Relaxed structures from a DFT study of Cu at the coincidence interface of Ru(0001) with Ti-terminated TiN(111)

They can include metastable forms and reference structures, such as a clean host or a free molecule. Learned potentials proposed many of the starting structures, and made any amorphous part.

A periodic cell (CuN39Ru95Ti52), relaxed in r2SCAN with the first 42 atoms held:
187
Lattice="10.8172 0 0 -5.4086 9.368 0 5.4086 -3.1227 22.3658" pbc="T T T"
N 11.245 -1.65 18.346
N 12.058 1.209 18.323
N 4.123 1.935 18.346
N 9.988 3.342 18.346
N 8.332 -2.351 18.398
N 14.12 -0.964 18.357
N 6.186 -0.238 18.398
N 9.146 0.509 18.357
N 7.038 2.648 18.37
N 2.091 4.081 18.357
N 4.997 4.837 18.37
N 7.913 5.509 18.37
N 0.021 6.216 18.398
Ti 4.906 -1.505 19.528
Ti 7.875 -0.608 19.528
Ti 10.822 0.037 19.503
Ti 2.873 0.724 19.503
Ti 5.772 1.468 19.542
Ti 11.661 2.865 19.503
Ti 6.649 4.332 19.535
Ti 9.567 5.004 19.542
Ti 1.758 5.74 19.528
Ti 4.608 6.523 19.542
Ti 12.869 -2.195 19.551
Ti 8.705 2.208 19.551
Ti 3.782 3.613 19.551
Ru 5.323 3.512 21.736
Ru 8.022 3.593 21.736
Ru 6.603 5.89 21.736
Ru 10.685 -1.152 21.754
Ru 13.416 -1.059 21.762
Ru 3.972 1.2 21.754
Ru 6.758 1.179 21.762
Ru 9.415 1.167 21.762
Ru 12.058 1.209 21.77
Ru 2.526 3.518 21.762
Ru 10.7 3.578 21.754
Ru 3.865 5.813 21.762
Ru 9.325 6.002 21.762
Ru 8.022 -1.197 21.864
Ru 5.342 -1.083 21.864
Ru 1.175 5.907 21.864
Ru 5.278 0.406 1.531
Ru 7.975 0.436 1.531
Ru 3.953 2.762 1.548
Ru 6.639 2.767 1.531
Ru 9.359 2.782 1.55
Ru -0.083 5.107 1.534
Ru 2.614 5.131 1.533
Ru 5.299 5.125 1.52
Ru 8.011 5.106 1.521
Ru -1.457 7.428 1.533
Ru 1.241 7.456 1.507
Ru 3.936 7.483 1.535
Ru 2.589 0.4 1.585
Ru 10.684 0.446 1.586
Ru 1.267 2.782 1.586
Ru 6.638 7.453 1.551
Ru 5.304 1.979 3.644
Ru 7.996 1.993 3.644
Ru 6.649 4.333 3.64
Ru -2.815 6.667 3.646
Ru 2.591 6.681 3.649
Ru 5.285 6.674 3.647
Ru 1.231 -0.361 3.674
Ru 3.954 -0.374 3.654
Ru 6.643 -0.359 3.656
Ru 9.333 -0.35 3.654
Ru -0.113 2.003 3.673
Ru 2.606 1.986 3.672
Ru -1.457 4.343 3.655
Ru 1.255 4.349 3.657
Ru 3.953 4.335 3.653
Ru -0.103 6.672 3.65
Ru 2.598 0.417 5.796
Ru 5.3 0.426 5.822
Ru 7.996 0.441 5.817
Ru 10.692 0.436 5.797
Ru 1.253 2.78 5.795
Ru 3.967 2.768 5.811
Ru 6.655 2.778 5.816
Ru 9.348 2.79 5.808
Ru -0.113 5.119 5.827
Ru 2.609 5.112 5.822
Ru 5.301 5.108 5.818
Ru 7.994 5.115 5.817
Ru -1.47 7.446 5.821
Ru 6.636 7.438 5.816
Ru 1.242 7.459 5.827
Ru 3.939 7.453 5.822
Ru 3.94 -0.365 7.917
Ru 12.032 -0.362 7.88
Ru 9.345 -0.343 7.915
Ru 2.617 1.973 7.881
Ru 5.337 1.979 7.918
Ru 8.012 2.02 7.917
Ru 10.712 2.02 7.879
Ru 1.256 4.333 7.914
Ru 3.965 4.304 7.944
Ru 6.658 4.32 7.941
Ru 9.346 4.356 7.946
Ru -0.118 6.681 7.941
Ru 2.595 6.663 7.942
Ru 5.277 6.657 7.932
Ru 7.974 6.678 7.932
Ru 6.655 -0.34 7.957
Ru 2.546 0.376 9.97
Ru 10.685 0.499 9.964
Ru 1.313 2.758 9.966
Ru 5.279 0.348 10.101
Ru 8.025 0.45 10.086
Ru 3.983 2.662 10.068
Cu 6.718 2.768 10.113
Ru 9.467 2.846 10.086
Ru -0.039 5.147 10.072
Ru 2.604 5.087 10.077
Ru 5.294 5.07 10.108
Ru 7.985 5.162 10.098
Ru -1.497 7.454 10.074
Ru 1.246 7.455 10.061
Ru 3.883 7.505 10.069
Ru 6.545 7.485 10.068
Ti 5.014 -1.432 12.329
Ti 7.88 -0.74 12.323
Ti 10.828 -0.096 12.301
Ti 2.978 0.796 12.306
Ti 5.819 1.463 12.291
Ti 8.693 2.142 12.288
Ti 0.725 2.921 12.307
Ti 3.732 3.656 12.285
Ti 6.639 4.356 12.288
Ti 9.515 5.051 12.281
Ti 1.636 5.795 12.334
Ti 4.587 6.458 12.276
Ti 7.528 7.202 12.292
N 12.516 -0.468 13.435
N 10.371 1.647 13.434
N 2.458 2.446 13.434
N 9.559 -1.215 13.474
N 4.588 0.257 13.482
N 7.46 0.943 13.486
N 5.383 3.154 13.454
N 8.3 3.829 13.462
N 0.388 4.579 13.478
N 3.309 5.32 13.487
N 6.26 6.012 13.46
N -1.643 6.727 13.488
N 1.239 7.454 13.511
Ti 12.058 1.206 14.636
Ti 11.236 -1.674 14.67
Ti 3.326 -0.952 14.666
Ti 6.223 -0.237 14.682
Ti 9.138 0.483 14.661
Ti 4.148 1.945 14.666
Ti 7.046 2.642 14.663
Ti 9.967 3.361 14.669
Ti 2.069 4.094 14.665
Ti 4.984 4.824 14.666
Ti 7.913 5.524 14.674
Ti -0.001 6.243 14.683
Ti 2.908 6.985 14.682
N 12.9 -2.158 15.91
N 4.985 -1.438 15.936
N 7.893 -0.712 15.936
N 10.811 0.006 15.897
N 2.903 0.733 15.897
N 5.806 1.454 15.919
N 8.717 2.162 15.907
N 11.637 2.888 15.898
N 3.734 3.622 15.911
N 6.647 4.33 15.913
N 9.562 5.04 15.923
N 1.66 5.775 15.936
N 4.578 6.5 15.921
Ti 6.65 -1.914 17.199
Ti 9.563 -1.189 17.168
Ti 12.485 -0.471 17.151
Ti 4.563 0.247 17.168
Ti 7.47 0.97 17.161
Ti 10.391 1.678 17.15
Ti 2.48 2.418 17.152
Ti 5.385 3.139 17.156
Ti 8.314 3.832 17.155
Ti 0.412 4.567 17.169
Ti 3.328 5.301 17.162
Ti 6.248 6.023 17.155
Ti 9.15 6.722 17.163

A periodic cell (CuN39Ru95Ti52), relaxed in r2SCAN with the first 42 atoms held:
187
Lattice="10.8172 0 0 -5.4086 9.368 0 5.4086 -3.1227 22.3658" pbc="T T T"
N 11.245 -1.65 18.346
N 12.058 1.209 18.323
N 4.123 1.935 18.346
N 9.988 3.342 18.346
N 8.332 -2.351 18.398
N 14.12 -0.964 18.357
N 6.186 -0.238 18.398
N 9.146 0.509 18.357
N 7.038 2.648 18.37
N 2.091 4.081 18.357
N 4.997 4.837 18.37
N 7.913 5.509 18.37
N 0.021 6.216 18.398
Ti 4.906 -1.505 19.528
Ti 7.875 -0.608 19.528
Ti 10.822 0.037 19.503
Ti 2.873 0.724 19.503
Ti 5.772 1.468 19.542
Ti 11.661 2.865 19.503
Ti 6.649 4.332 19.535
Ti 9.567 5.004 19.542
Ti 1.758 5.74 19.528
Ti 4.608 6.523 19.542
Ti 12.869 -2.195 19.551
Ti 8.705 2.208 19.551
Ti 3.782 3.613 19.551
Ru 5.323 3.512 21.736
Ru 8.022 3.593 21.736
Ru 6.603 5.89 21.736
Ru 10.685 -1.152 21.754
Ru 13.416 -1.059 21.762
Ru 3.972 1.2 21.754
Ru 6.758 1.179 21.762
Ru 9.415 1.167 21.762
Ru 12.058 1.209 21.77
Ru 2.526 3.518 21.762
Ru 10.7 3.578 21.754
Ru 3.865 5.813 21.762
Ru 9.325 6.002 21.762
Ru 8.022 -1.197 21.864
Ru 5.342 -1.083 21.864
Ru 1.175 5.907 21.864
Ru 5.277 0.403 1.533
Ru 7.974 0.433 1.531
Ru 6.637 2.762 1.52
Ru -0.083 5.104 1.532
Ru 2.611 5.128 1.534
Ru 5.298 5.121 1.523
Ru 8.01 5.102 1.521
Ru -1.459 7.425 1.532
Ru 1.239 7.451 1.506
Ru 3.934 7.479 1.535
Ru 2.589 0.397 1.586
Ru 10.682 0.443 1.584
Ru 1.266 2.779 1.585
Ru 3.951 2.759 1.551
Ru 9.357 2.778 1.56
Ru 6.636 7.45 1.552
Ru 6.642 -0.365 3.647
Ru 5.3 1.974 3.647
Ru 7.991 1.987 3.642
Ru -1.461 4.337 3.646
Ru 3.949 4.329 3.648
Ru 6.645 4.325 3.65
Ru -2.819 6.661 3.646
Ru -0.106 6.667 3.647
Ru 2.589 6.675 3.65
Ru 1.229 -0.368 3.674
Ru 3.95 -0.38 3.656
Ru 9.329 -0.355 3.659
Ru -0.116 1.996 3.671
Ru 2.603 1.98 3.672
Ru 1.253 4.344 3.664
Ru 5.284 6.668 3.651
Ru 2.592 0.409 5.799
Ru 5.3 0.415 5.824
Ru 7.989 0.429 5.817
Ru 10.69 0.427 5.791
Ru 1.248 2.771 5.791
Ru 3.964 2.758 5.814
Ru 6.65 2.768 5.818
Ru 9.343 2.782 5.807
Ru -0.115 5.112 5.818
Ru 2.597 5.102 5.826
Ru 5.299 5.095 5.823
Ru 7.991 5.107 5.817
Ru -1.473 7.434 5.823
Ru 1.237 7.447 5.824
Ru 3.935 7.447 5.824
Ru 6.633 7.429 5.815
Ru 3.936 -0.376 7.917
Ru 6.654 -0.361 7.944
Ru 12.026 -0.372 7.879
Ru 9.337 -0.348 7.925
Ru 2.61 1.962 7.881
Ru 5.317 1.969 7.933
Ru 8.023 2.003 7.908
Ru 10.706 2.021 7.868
Ru 1.24 4.317 7.935
Ru 3.95 4.296 7.934
Ru 9.346 4.34 7.924
Ru 5.274 6.646 7.933
Ru -0.124 6.665 7.941
Ru 2.589 6.652 7.942
Ru 7.967 6.665 7.937
Ru 6.651 4.32 7.972
Ru 2.542 0.366 9.97
Ru 10.678 0.503 9.965
Ru 1.328 2.729 9.991
Cu 9.435 2.86 10.044
Ru 5.283 0.345 10.07
Ru 8.015 0.457 10.093
Ru 3.975 2.643 10.066
Ru 6.683 2.752 10.09
Ru 2.59 5.076 10.083
Ru 5.271 5.064 10.094
Ru 7.965 5.15 10.117
Ru -0.045 5.161 10.093
Ru -1.488 7.442 10.075
Ru 1.233 7.431 10.058
Ru 3.876 7.49 10.068
Ru 6.531 7.478 10.069
Ti 5.017 -1.424 12.331
Ti 7.884 -0.744 12.32
Ti 10.828 -0.087 12.291
Ti 2.984 0.806 12.303
Ti 5.833 1.491 12.279
Ti 8.671 2.122 12.302
Ti 0.742 2.929 12.308
Ti 3.737 3.661 12.288
Ti 6.659 4.336 12.293
Ti 9.522 5.073 12.29
Ti 1.64 5.801 12.332
Ti 4.597 6.458 12.283
Ti 7.524 7.206 12.29
N 12.519 -0.462 13.433
N 10.374 1.651 13.421
N 2.463 2.453 13.437
N 9.562 -1.21 13.472
N 4.586 0.263 13.478
N 7.473 0.957 13.481
N 5.386 3.156 13.462
N 8.304 3.829 13.455
N 0.394 4.59 13.483
N 3.313 5.322 13.487
N 6.262 6.018 13.462
N -1.642 6.736 13.491
N 1.242 7.459 13.511
Ti 12.049 1.212 14.626
Ti 11.241 -1.672 14.67
Ti 3.33 -0.947 14.667
Ti 6.229 -0.225 14.678
Ti 9.149 0.489 14.661
Ti 4.148 1.944 14.672
Ti 7.052 2.649 14.675
Ti 9.969 3.363 14.662
Ti 2.07 4.1 14.667
Ti 4.985 4.834 14.676
Ti 7.914 5.521 14.672
Ti 0.004 6.25 14.684
Ti 2.909 6.987 14.682
N 12.902 -2.156 15.909
N 4.988 -1.433 15.934
N 7.895 -0.709 15.934
N 10.814 0.008 15.897
N 2.903 0.735 15.896
N 5.806 1.456 15.922
N 8.722 2.165 15.908
N 11.637 2.889 15.895
N 3.736 3.625 15.911
N 6.65 4.334 15.917
N 9.564 5.042 15.921
N 1.661 5.778 15.937
N 4.58 6.504 15.921
Ti 6.649 -1.912 17.198
Ti 9.564 -1.187 17.166
Ti 12.485 -0.468 17.151
Ti 4.565 0.247 17.169
Ti 7.471 0.97 17.162
Ti 10.392 1.679 17.151
Ti 2.482 2.418 17.151
Ti 5.386 3.139 17.156
Ti 8.316 3.833 17.158
Ti 0.412 4.569 17.169
Ti 3.33 5.303 17.162
Ti 6.249 6.024 17.156
Ti 9.148 6.723 17.163

A periodic cell (CuN39Ru95Ti52), relaxed in r2SCAN with the first 42 atoms held:
187
Lattice="10.8172 0 0 -5.4086 9.368 0 5.4086 -3.1227 22.3658" pbc="T T T"
N 11.245 -1.65 18.346
N 12.058 1.209 18.323
N 4.123 1.935 18.346
N 9.988 3.342 18.346
N 8.332 -2.351 18.398
N 14.12 -0.964 18.357
N 6.186 -0.238 18.398
N 9.146 0.509 18.357
N 7.038 2.648 18.37
N 2.091 4.081 18.357
N 4.997 4.837 18.37
N 7.913 5.509 18.37
N 0.021 6.216 18.398
Ti 4.906 -1.505 19.528
Ti 7.875 -0.608 19.528
Ti 10.822 0.037 19.503
Ti 2.873 0.724 19.503
Ti 5.772 1.468 19.542
Ti 11.661 2.865 19.503
Ti 6.649 4.332 19.535
Ti 9.567 5.004 19.542
Ti 1.758 5.74 19.528
Ti 4.608 6.523 19.542
Ti 12.869 -2.195 19.551
Ti 8.705 2.208 19.551
Ti 3.782 3.613 19.551
Ru 5.323 3.512 21.736
Ru 8.022 3.593 21.736
Ru 6.603 5.89 21.736
Ru 10.685 -1.152 21.754
Ru 13.416 -1.059 21.762
Ru 3.972 1.2 21.754
Ru 6.758 1.179 21.762
Ru 9.415 1.167 21.762
Ru 12.058 1.209 21.77
Ru 2.526 3.518 21.762
Ru 10.7 3.578 21.754
Ru 3.865 5.813 21.762
Ru 9.325 6.002 21.762
Ru 8.022 -1.197 21.864
Ru 5.342 -1.083 21.864
Ru 1.175 5.907 21.864
Ru 5.276 0.408 1.532
Ru 7.974 0.438 1.532
Ru 3.949 2.765 1.549
Ru 6.638 2.768 1.523
Ru -0.084 5.11 1.535
Ru 2.609 5.134 1.534
Ru 5.295 5.127 1.522
Ru 8.009 5.108 1.523
Ru -1.461 7.43 1.542
Ru 1.237 7.455 1.507
Ru 3.934 7.484 1.543
Ru 2.584 0.401 1.588
Ru 10.683 0.445 1.588
Ru 1.264 2.783 1.593
Ru 9.356 2.784 1.551
Ru 6.634 7.457 1.554
Ru 6.64 -0.355 3.648
Ru 5.3 1.982 3.647
Ru 7.991 1.996 3.647
Ru -1.464 4.346 3.647
Ru 3.947 4.339 3.647
Ru 6.644 4.334 3.648
Ru -2.82 6.667 3.648
Ru 5.281 6.673 3.65
Ru 1.226 -0.357 3.689
Ru 3.951 -0.369 3.653
Ru 9.324 -0.345 3.657
Ru -0.121 2.007 3.671
Ru 2.605 1.99 3.673
Ru 1.249 4.349 3.659
Ru -0.11 6.678 3.653
Ru 2.589 6.686 3.652
Ru 2.587 0.422 5.771
Ru 5.296 0.43 5.823
Ru 7.989 0.441 5.826
Ru 10.687 0.435 5.77
Ru 1.241 2.781 5.797
Ru 3.962 2.775 5.811
Ru 6.649 2.781 5.82
Ru 9.34 2.798 5.813
Ru -0.121 5.126 5.818
Ru 2.599 5.119 5.816
Ru 5.292 5.111 5.822
Ru 7.988 5.12 5.822
Ru 6.629 7.45 5.785
Ru -1.481 7.456 5.83
Ru 1.234 7.46 5.821
Ru 3.936 7.459 5.832
Ru 3.931 -0.358 7.928
Cu 11.997 -0.368 7.855
Ru 6.644 -0.345 7.942
Ru 9.338 -0.341 7.937
Ru 2.602 1.982 7.878
Ru 5.317 1.99 7.937
Ru 8.008 2.016 7.937
Ru 10.696 2.024 7.891
Ru 1.242 4.344 7.909
Ru 3.944 4.311 7.93
Ru 9.337 4.365 7.929
Ru -0.131 6.687 7.941
Ru 2.578 6.667 7.942
Ru 7.962 6.688 7.94
Ru 6.64 4.331 7.964
Ru 5.272 6.652 7.95
Ru 2.472 0.365 9.949
Ru 10.689 0.502 9.978
Ru 1.289 2.778 9.953
Ru 5.282 0.365 10.068
Ru 7.988 0.442 10.078
Ru 3.953 2.672 10.063
Ru 6.685 2.781 10.106
Ru 9.418 2.867 10.07
Ru 2.583 5.091 10.081
Ru 5.259 5.064 10.095
Ru -0.056 5.152 10.075
Ru 7.968 5.154 10.091
Ru -1.497 7.469 10.077
Ru 1.226 7.46 10.07
Ru 3.859 7.495 10.064
Ru 6.524 7.522 10.087
Ti 5.019 -1.436 12.329
Ti 7.891 -0.749 12.333
Ti 10.829 -0.097 12.302
Ti 2.997 0.795 12.262
Ti 5.846 1.484 12.281
Ti 8.7 2.132 12.285
Ti 0.735 2.92 12.302
Ti 3.738 3.655 12.291
Ti 6.656 4.323 12.3
Ti 9.519 5.048 12.283
Ti 1.64 5.795 12.331
Ti 4.599 6.452 12.278
Ti 7.52 7.189 12.276
N 12.524 -0.469 13.426
N 10.382 1.645 13.435
N 2.468 2.438 13.428
N 9.565 -1.218 13.475
N 4.588 0.254 13.471
N 7.466 0.941 13.488
N 5.389 3.149 13.463
N 8.305 3.82 13.462
N 0.392 4.578 13.476
N 3.314 5.317 13.487
N 6.262 6.011 13.459
N -1.642 6.724 13.485
N 1.244 7.451 13.512
Ti 12.065 1.204 14.625
Ti 11.238 -1.679 14.668
Ti 3.326 -0.955 14.657
Ti 6.225 -0.239 14.682
Ti 9.147 0.481 14.666
Ti 4.151 1.936 14.665
Ti 7.052 2.636 14.675
Ti 9.972 3.36 14.669
Ti 2.072 4.093 14.664
Ti 4.986 4.827 14.677
Ti 7.916 5.522 14.675
Ti 0.004 6.242 14.682
Ti 2.911 6.982 14.682
N 12.902 -2.159 15.908
N 4.986 -1.439 15.933
N 7.895 -0.713 15.935
N 10.817 0.005 15.895
N 2.906 0.729 15.893
N 5.807 1.451 15.921
N 8.723 2.16 15.91
N 11.641 2.884 15.894
N 3.736 3.619 15.909
N 6.651 4.329 15.915
N 9.565 5.038 15.921
N 1.662 5.772 15.935
N 4.581 6.499 15.922
Ti 12.485 -0.471 17.148
Ti 10.392 1.677 17.15
Ti 6.65 -1.915 17.199
Ti 9.565 -1.189 17.167
Ti 4.564 0.246 17.166
Ti 7.471 0.97 17.161
Ti 2.482 2.417 17.151
Ti 5.386 3.138 17.157
Ti 8.315 3.831 17.156
Ti 0.412 4.567 17.168
Ti 3.329 5.3 17.161
Ti 6.251 6.022 17.156
Ti 9.151 6.722 17.16

A slab (CuN39Ru96Ti52, net moment 7.3 μB), relaxed in r2SCAN with the first 42 atoms held:
188
Lattice="10.8172 0 0 -5.4086 9.368 0 0 0 33.02" pbc="T T F"
N 9.146 0.509 12.517
N 1.241 1.209 12.483
N 4.123 1.935 12.506
N 7.038 2.648 12.53
N -0.829 3.342 12.506
N 2.091 4.081 12.517
N 4.997 4.837 12.53
N -2.904 5.509 12.53
N 5.836 7.718 12.506
N -2.106 8.404 12.517
N 0.021 6.216 12.559
N 2.923 7.017 12.559
N 0.777 9.129 12.559
Ti 0.005 0.037 13.664
Ti 2.873 0.724 13.664
Ti 5.772 1.468 13.702
Ti 8.705 2.208 13.712
Ti 0.844 2.865 13.664
Ti 3.782 3.613 13.712
Ti 6.649 4.331 13.696
Ti -1.25 5.003 13.702
Ti 1.758 5.74 13.688
Ti 4.608 6.523 13.702
Ti -3.357 7.173 13.712
Ti -0.503 7.863 13.688
Ti 2.466 8.76 13.688
Ru 1.241 1.209 15.93
Ru 3.972 1.2 15.915
Ru 6.758 1.179 15.923
Ru 9.415 1.167 15.922
Ru 2.525 3.518 15.922
Ru 5.323 3.512 15.897
Ru -0.117 3.578 15.915
Ru 8.022 3.593 15.897
Ru 3.865 5.813 15.923
Ru 6.602 5.89 15.897
Ru -1.492 6.002 15.923
Ru 5.276 8.216 15.915
Ru -2.811 8.309 15.922
Ru 1.175 5.907 16.024
Ru 2.613 8.171 16.024
Ru -0.067 8.285 16.024
Cu -0.002 6.258 4.643
Ti 10.809 0.004 6.497
Ti 2.906 0.726 6.499
Ti 5.819 1.446 6.5
Ti 8.732 2.17 6.498
Ti 0.819 2.901 6.495
Ti 3.735 3.614 6.5
Ti 6.65 4.333 6.497
Ti -1.257 5.051 6.517
Ti 1.658 5.774 6.522
Ti 4.565 6.495 6.498
Ti -3.326 7.211 6.494
Ti -0.423 7.937 6.522
Ti 2.481 8.647 6.499
N 4.566 0.259 7.626
N 7.481 0.967 7.617
N -0.422 1.688 7.613
N 2.488 2.41 7.612
N 5.4 3.132 7.616
N 8.305 3.84 7.622
N 0.41 4.571 7.626
N 3.334 5.293 7.626
N 6.235 6.016 7.614
N -1.67 6.731 7.626
N 1.242 7.455 7.629
N 4.151 8.177 7.617
N -3.752 8.892 7.612
Ti 9.142 0.491 8.824
Ti 1.241 1.209 8.817
Ti 4.153 1.927 8.828
Ti 7.063 2.65 8.826
Ti -0.84 3.369 8.832
Ti 2.08 4.093 8.83
Ti 4.986 4.816 8.826
Ti -2.918 5.528 8.831
Ti -0.003 6.252 8.845
Ti 2.908 6.977 8.838
Ti 5.817 7.695 8.825
Ti -2.09 8.413 8.83
Ti 0.821 9.135 8.84
N 10.809 0.006 10.066
N 2.905 0.73 10.068
N 5.811 1.451 10.081
N 8.721 2.164 10.074
N 0.824 2.891 10.067
N 3.739 3.619 10.075
N 6.649 4.33 10.078
N -1.255 5.045 10.083
N 1.662 5.777 10.092
N 4.575 6.498 10.08
N -3.33 7.209 10.073
N -0.422 7.932 10.092
N 2.484 8.656 10.088
Ti 4.563 0.242 11.335
Ti 7.467 0.969 11.331
Ti -0.428 1.68 11.321
Ti 2.483 2.419 11.321
Ti 5.387 3.137 11.323
Ti 8.314 3.834 11.325
Ti 0.416 4.569 11.335
Ti 3.33 5.304 11.333
Ti 6.247 6.022 11.323
Ti -1.666 6.721 11.333
Ti 4.15 8.183 11.333
Ti -3.742 8.894 11.321
Ti 1.241 7.454 11.361
Ru -0.113 2.003 18.044
Ru 2.601 1.983 18.045
Ru 6.647 4.332 18.031
Ru -4.181 9.01 18.045
Ru 5.324 1.984 18.055
Ru 8.02 2.008 18.055
Ru 1.228 4.332 18.074
Ru 3.948 4.305 18.056
Ru -1.475 4.361 18.056
Ru 2.587 6.647 18.111
Ru -2.844 6.682 18.056
Ru -0.136 6.691 18.111
Ru 5.274 6.652 18.056
Ru -1.461 9.025 18.073
Ru 1.264 9.026 18.11
Ru 3.949 9.007 18.073
Ru 1.239 1.209 20.157
Ru 3.947 1.216 20.169
Ru 6.659 1.222 20.176
Ru 9.357 1.214 20.168
Ru 2.592 3.543 20.168
Ru 5.301 3.547 20.166
Ru -0.122 3.551 20.169
Ru 7.999 3.558 20.166
Ru -1.484 5.896 20.176
Ru 1.231 5.887 20.196
Ru 3.949 5.875 20.176
Ru 6.641 5.889 20.166
Ru -2.825 8.238 20.168
Ru -0.115 8.245 20.196
Ru 2.6 8.231 20.196
Ru 5.299 8.228 20.169
Ru -0.113 1.991 22.329
Ru 2.588 1.988 22.329
Ru 5.294 1.99 22.333
Ru 8.002 1.992 22.333
Ru -1.468 4.334 22.333
Ru 1.236 4.329 22.33
Ru 3.94 4.329 22.333
Ru 6.645 4.333 22.321
Ru -2.824 6.678 22.333
Ru -0.118 6.674 22.333
Ru 2.59 6.673 22.333
Ru 5.292 6.674 22.333
Ru -4.174 9.019 22.329
Ru -1.471 9.019 22.33
Ru 1.238 9.019 22.333
Ru 3.945 9.018 22.33
Ru 1.236 1.21 24.47
Ru 3.94 1.211 24.47
Ru 6.645 1.211 24.467
Ru 9.35 1.209 24.469
Ru -0.117 3.55 24.47
Ru 2.588 3.551 24.469
Ru 5.294 3.553 24.468
Ru 7.996 3.552 24.468
Ru -1.47 5.893 24.467
Ru 1.236 5.892 24.472
Ru 3.942 5.893 24.467
Ru 6.645 5.892 24.468
Ru -2.82 8.237 24.469
Ru -0.117 8.236 24.472
Ru 2.589 8.236 24.472
Ru 5.294 8.236 24.47
Ru -0.117 1.99 26.514
Ru 2.59 1.992 26.514
Ru 5.294 1.994 26.515
Ru 7.998 1.992 26.515
Ru -1.47 4.332 26.515
Ru 1.236 4.333 26.513
Ru 3.942 4.333 26.515
Ru 6.646 4.333 26.514
Ru -2.82 6.674 26.515
Ru -0.116 6.676 26.513
Ru 2.588 6.673 26.513
Ru 5.296 6.673 26.515
Ru -4.17 9.015 26.514
Ru -1.467 9.018 26.513
Ru 1.24 9.017 26.513
Ru 3.942 9.016 26.513
